Relaxed structures: Im-3m W(110) on Pnma Ni2Si(001)

8 cells of W(110) on 3 of Ni2Si(001), with [001] along [1-10]; the film is strained by +1.4% and −4.8% in the plane and +1.4% along its normal. The learned potential PET-MAD placed the film on the substrate, for up to three pairs of terminations. DFT then relaxed up to 6 Å on each side of the interface, with the rest of the substrate held and the rest of the film rigid, and the same atoms of each slab alone.

The interface (Ni48Si24W48), relaxed in r2SCAN+rVV10:
120
Lattice="3.698 4.9128 0 -7.396 4.9128 0 0 0 40.32" pbc="T T F"
Ni 0.925 1.605 7.199
Ni -2.773 6.518 7.199
Ni 0.925 6.518 7.199
Si -2.773 3.96 7.408
Si 0.925 3.96 7.408
Si -2.773 8.873 7.408
Ni -4.624 5.164 8.138
Ni -0.926 5.164 8.138
Ni 2.772 5.164 8.138
Ni -0.925 2.745 8.502
Ni -4.623 7.658 8.502
Ni -0.925 7.658 8.502
Si 0.926 1.534 9.367
Si -2.772 6.447 9.367
Si 0.926 6.447 9.367
Ni -2.774 4.099 9.708
Ni 0.924 4.099 9.708
Ni -2.774 9.011 9.708
Ni -0.923 0.856 10.54
Ni -4.621 5.769 10.54
Ni -0.923 5.769 10.54
Si -4.621 3.45 10.87
Si -0.923 3.449 10.87
Si -4.621 8.362 10.87
Ni -2.773 2.253 11.592
Ni 0.925 2.253 11.592
Ni -2.773 7.166 11.592
Ni -6.471 4.702 12.155
Ni -2.774 4.702 12.155
Ni 0.924 4.702 12.155
Si -0.924 1.026 12.801
Si -4.622 5.939 12.801
Si -0.925 5.939 12.801
Ni -4.623 3.296 13.181
Ni -0.925 3.296 13.181
Ni -4.623 8.209 13.181
Ni 0.924 1.616 14.018
Ni -2.774 6.529 14.018
Ni 0.924 6.529 14.018
Si -2.774 3.886 14.398
Si 0.924 3.886 14.398
Si -2.774 8.799 14.398
Ni -4.619 5.114 15.027
Ni 2.776 5.125 15.036
Ni -0.934 5.133 15.066
Ni -0.948 2.659 15.635
Ni -4.619 7.56 15.631
Ni -0.92 7.572 15.638
Si 0.919 1.419 16.286
Si -2.775 6.339 16.316
Si 0.908 6.371 16.364
Ni 0.914 4.08 16.632
Ni -2.774 4.073 16.727
Ni -2.775 8.972 16.681
Ni -0.919 0.85 17.523
Ni -4.638 5.66 17.49
Ni -0.946 5.785 17.599
Si -4.623 3.384 17.85
Si -0.928 3.441 17.845
Si -4.633 8.382 17.818
Ni 0.972 2.15 18.522
Ni -2.905 7.061 18.582
Ni -2.723 2.199 18.706
Ni 0.929 4.652 18.994
Ni -6.471 4.636 19.176
Ni -2.871 4.606 19.39
Si -0.979 0.868 19.847
Si -4.646 5.936 19.766
Si -0.892 5.664 19.945
Ni -0.67 3.188 20.041
Ni -1.138 7.919 19.994
Ni -4.72 8.203 20.055
W -2.882 6.908 21.741
W 0.849 4.483 21.782
W -4.724 4.484 21.93
W -1.971 4.45 21.967
W -5.691 6.9 21.956
W -0.042 6.929 22.025
W -3.76 9.414 21.957
W -1.031 1.999 22.124
W -4.718 8.139 24.141
W -2.878 3.24 24.233
W -0.087 3.246 24.225
W -6.558 5.682 24.229
W -3.793 5.697 24.17
W -1.022 5.686 24.166
W 1.753 5.665 24.243
W -1.95 8.136 24.158
W -2.871 6.912 26.437
W -1.02 1.999 26.472
W -4.716 4.456 26.459
W -1.947 4.456 26.463
W 0.832 4.454 26.461
W -5.637 6.91 26.457
W -0.104 6.913 26.465
W -3.785 9.364 26.458
W -2.868 3.226 28.722
W -0.095 3.226 28.722
W -6.566 5.683 28.722
W -3.793 5.683 28.722
W -1.019 5.683 28.722
W 1.754 5.683 28.722
W -4.717 8.139 28.722
W -1.944 8.139 28.722
W -1.018 2 30.978
W -4.716 4.456 30.978
W -1.942 4.456 30.978
W 0.831 4.456 30.978
W -5.64 6.912 30.978
W -2.867 6.912 30.978
W -0.093 6.912 30.978
W -3.791 9.369 30.978
W -2.868 3.228 33.161
W -0.094 3.228 33.161
W -6.566 5.685 33.161
W -3.792 5.685 33.161
W -1.019 5.685 33.161
W 1.755 5.685 33.161
W -4.717 8.141 33.161
W -1.943 8.141 33.161

The strained slab of Im-3m W(110) alone (W48), relaxed in r2SCAN+rVV10:
48
Lattice="3.698 4.9128 0 -7.396 4.9128 0 0 0 25.6" pbc="T T F"
W -1.045 1.988 7.209
W -4.743 4.444 7.209
W -1.969 4.444 7.209
W 0.804 4.444 7.209
W -5.667 6.9 7.209
W -2.894 6.9 7.21
W -0.12 6.9 7.209
W -3.818 9.357 7.209
W -2.894 3.216 9.403
W -0.12 3.216 9.403
W -6.592 5.672 9.403
W -3.818 5.672 9.403
W -1.045 5.672 9.403
W 1.729 5.672 9.403
W -4.743 8.129 9.403
W -1.969 8.129 9.403
W -1.045 1.988 11.672
W -4.743 4.444 11.672
W -1.969 4.444 11.672
W 0.804 4.444 11.672
W -5.667 6.9 11.672
W -2.894 6.9 11.672
W -0.12 6.9 11.672
W -3.818 9.357 11.672
W -2.894 3.216 13.934
W -0.12 3.216 13.934
W -6.592 5.672 13.934
W -3.818 5.672 13.934
W -1.045 5.672 13.934
W 1.729 5.672 13.934
W -4.743 8.128 13.934
W -1.969 8.128 13.934
W -1.043 1.989 16.19
W -4.741 4.446 16.19
W -1.968 4.446 16.19
W 0.806 4.446 16.19
W -5.666 6.902 16.19
W -2.892 6.902 16.19
W -0.119 6.902 16.19
W -3.817 9.358 16.19
W -2.893 3.218 18.373
W -0.12 3.218 18.373
W -6.591 5.674 18.373
W -3.818 5.674 18.373
W -1.044 5.674 18.373
W 1.729 5.674 18.373
W -4.742 8.131 18.373
W -1.969 8.131 18.373

The interface (Ni48Si24W48), relaxed in r2SCAN+rVV10:
120
Lattice="3.698 4.9128 0 -7.396 4.9128 0 0 0 40.32" pbc="T T F"
Ni -4.622 5.027 7.147
Ni -0.924 5.027 7.147
Ni 2.774 5.027 7.147
Ni -0.925 2.608 7.605
Ni -4.623 7.521 7.605
Ni -0.926 7.521 7.605
Si 0.924 1.34 7.921
Si -2.774 6.252 7.921
Si 0.924 6.253 7.921
Ni -2.774 4.005 8.466
Ni 0.924 4.005 8.466
Ni -2.774 8.918 8.466
Ni -0.925 0.775 9.4
Ni -4.623 5.688 9.4
Ni -0.925 5.688 9.4
Si -4.622 3.423 9.711
Si -0.923 3.423 9.711
Si -4.622 8.336 9.711
Ni -2.773 2.183 10.363
Ni 0.925 2.183 10.363
Ni -2.773 7.096 10.363
Ni -6.473 4.636 10.951
Ni -2.775 4.636 10.951
Ni 0.923 4.636 10.951
Si -0.924 0.967 11.629
Si -4.622 5.88 11.629
Si -0.924 5.88 11.629
Ni -4.623 3.257 11.992
Ni -0.925 3.257 11.992
Ni -4.623 8.17 11.992
Ni 0.924 1.616 12.823
Ni -2.774 6.529 12.823
Ni 0.924 6.529 12.823
Si -2.774 3.886 13.203
Si 0.924 3.886 13.203
Si -2.774 8.799 13.203
Ni -4.622 5.123 13.849
Ni -0.925 5.123 13.849
Ni 2.773 5.123 13.849
Ni -0.925 2.667 14.457
Ni -4.622 7.58 14.457
Ni -0.924 7.58 14.457
Si 0.927 1.453 15.112
Si -2.769 6.315 15.093
Si 0.914 6.339 15.104
Ni -2.748 4.042 15.484
Ni 0.901 4.062 15.491
Ni -2.774 9.011 15.461
Ni -0.93 0.875 16.317
Ni -0.926 5.718 16.334
Ni -4.622 5.763 16.328
Si -4.632 3.498 16.667
Si -4.613 8.408 16.677
Si -0.923 3.473 16.832
Ni -2.806 2.234 17.34
Ni -2.764 7.146 17.295
Ni 0.931 2.27 17.359
Ni -2.749 4.687 17.905
Ni 1.003 4.719 17.935
Ni -6.537 4.751 17.892
Si -0.939 1.227 18.57
Si -4.625 5.809 18.635
Si -0.89 5.807 18.658
Ni -4.719 3.167 18.921
Ni -4.553 8.036 18.939
Ni -0.875 3.418 19.402
Ni 0.918 1.58 19.831
Ni -2.738 6.455 19.843
Ni 0.916 6.554 19.88
Si -3.033 4.083 20.015
Si -2.82 8.995 20.028
Si 1.222 4.144 20.082
W -1.308 7.833 21.84
W -0.454 5.341 21.891
W -4.177 7.795 21.872
W 2.4 5.413 21.959
W -2.246 2.92 22.064
W 0.456 2.894 22.071
W -5.943 5.367 22.108
W -3.202 5.402 22.122
W 1.43 4.144 24.22
W -2.262 6.608 24.231
W 0.49 6.583 24.215
W -3.192 9.036 24.228
W -0.429 1.671 24.27
W -4.121 4.118 24.279
W -1.342 4.148 24.278
W -5.041 6.605 24.276
W -2.27 2.904 26.514
W 0.505 2.909 26.521
W -5.971 5.361 26.517
W -3.195 5.363 26.518
W -0.42 5.363 26.502
W 2.35 5.363 26.506
W -4.12 7.82 26.508
W -1.346 7.819 26.509
W -0.42 1.678 28.776
W -4.118 4.135 28.776
W -1.345 4.135 28.776
W 1.429 4.135 28.776
W -5.043 6.591 28.776
W -2.269 6.591 28.776
W 0.504 6.591 28.776
W -3.194 9.047 28.776
W -2.268 2.908 31.031
W 0.505 2.908 31.031
W -5.966 5.364 31.031
W -3.192 5.364 31.031
W -0.419 5.364 31.031
W 2.354 5.364 31.031
W -4.117 7.821 31.031
W -1.343 7.821 31.031
W -0.42 1.68 33.214
W -4.118 4.137 33.214
W -1.344 4.137 33.214
W 1.429 4.137 33.214
W -5.042 6.593 33.214
W -2.269 6.593 33.214
W 0.505 6.593 33.214
W -3.193 9.05 33.214

The interface (Ni48Si24W48), relaxed in r2SCAN+rVV10:
120
Lattice="3.698 4.9128 0 -7.396 4.9128 0 0 0 40.32" pbc="T T F"
Ni -6.473 4.707 7.168
Ni -2.775 4.707 7.168
Ni 0.923 4.707 7.168
Si -0.926 0.964 7.651
Si -4.623 5.877 7.651
Si -0.926 5.877 7.651
Ni -4.625 3.278 8.03
Ni -0.927 3.278 8.03
Ni -4.625 8.191 8.03
Ni 0.923 1.688 8.825
Ni -2.775 6.601 8.825
Ni 0.923 6.601 8.825
Si -2.774 3.917 9.251
Si 0.924 3.917 9.251
Si -2.774 8.83 9.251
Ni -4.625 5.171 9.939
Ni -0.927 5.171 9.939
Ni 2.771 5.171 9.939
Ni -0.926 2.707 10.492
Ni -4.624 7.62 10.492
Ni -0.926 7.62 10.492
Si 0.924 1.476 11.13
Si -2.774 6.389 11.13
Si 0.924 6.389 11.13
Ni -2.775 4.104 11.523
Ni 0.923 4.104 11.523
Ni -2.775 9.017 11.523
Ni -0.924 0.84 12.357
Ni -4.622 5.753 12.357
Ni -0.925 5.753 12.357
Si -4.623 3.483 12.737
Si -0.925 3.483 12.737
Si -4.623 8.396 12.737
Ni -2.773 2.246 13.383
Ni 0.924 2.246 13.383
Ni -2.774 7.159 13.383
Ni -6.471 4.702 13.991
Ni -2.774 4.702 13.991
Ni 0.924 4.702 13.991
Si -0.924 1.026 14.638
Si -4.622 5.939 14.638
Si -0.925 5.939 14.638
Ni -4.621 3.312 15.044
Ni -0.913 3.333 15.052
Ni -4.636 8.243 15.064
Ni 0.927 1.691 15.817
Ni -2.777 6.561 15.821
Ni 0.927 6.559 15.78
Si -2.768 3.901 16.281
Si 0.946 3.945 16.34
Si -2.795 8.814 16.258
Ni -4.64 5.167 16.859
Ni -0.925 5.187 16.912
Ni 2.782 5.233 16.93
Ni -0.808 2.806 17.584
Ni -1.026 7.565 17.553
Ni -4.614 7.675 17.657
Si 0.965 1.449 18.043
Si -2.84 6.149 18.008
Si 1.006 6.492 17.969
Ni -2.713 9.161 18.494
Ni -2.86 3.917 18.587
Ni 0.86 4.421 18.652
Ni -4.577 5.695 19.475
Ni -0.798 1.135 19.59
Ni -1.318 5.507 19.563
Si -4.674 3.506 19.823
Si 2.899 3.852 19.754
Ni 1.224 2.474 19.994
Si -1.081 3.345 19.957
Ni -2.879 7.247 19.979
Ni 0.531 6.718 20.087
W -6.182 4.819 21.689
W -3.353 4.875 21.777
W -0.569 4.843 21.995
W 2.14 4.843 21.968
W -4.382 7.266 21.988
W -1.487 7.264 22.042
W 0.24 2.335 22.133
W -2.405 2.428 22.185
W -4.323 3.616 24.22
W -5.239 6.028 24.187
W -2.47 6.046 24.203
W -3.386 8.507 24.194
W -0.608 1.113 24.289
W -1.531 3.618 24.31
W 1.238 3.593 24.277
W 0.315 6.054 24.29
W -2.465 2.366 26.524
W 0.323 2.361 26.514
W -6.155 4.817 26.503
W -3.393 4.825 26.502
W -0.615 4.825 26.529
W 2.168 4.816 26.516
W -4.303 7.273 26.492
W -1.543 7.279 26.496
W -0.611 1.134 28.773
W -4.309 3.591 28.773
W -1.536 3.591 28.773
W 1.238 3.591 28.773
W -5.234 6.047 28.773
W -2.46 6.047 28.773
W 0.314 6.047 28.773
W -3.385 8.504 28.773
W -2.459 2.364 31.029
W 0.315 2.364 31.029
W -6.157 4.821 31.029
W -3.383 4.821 31.029
W -0.61 4.821 31.029
W 2.164 4.821 31.029
W -4.308 7.277 31.029
W -1.534 7.277 31.029
W -0.611 1.137 33.212
W -4.309 3.593 33.212
W -1.535 3.593 33.212
W 1.239 3.593 33.212
W -5.233 6.05 33.212
W -2.459 6.05 33.212
W 0.314 6.05 33.212
W -3.384 8.506 33.212
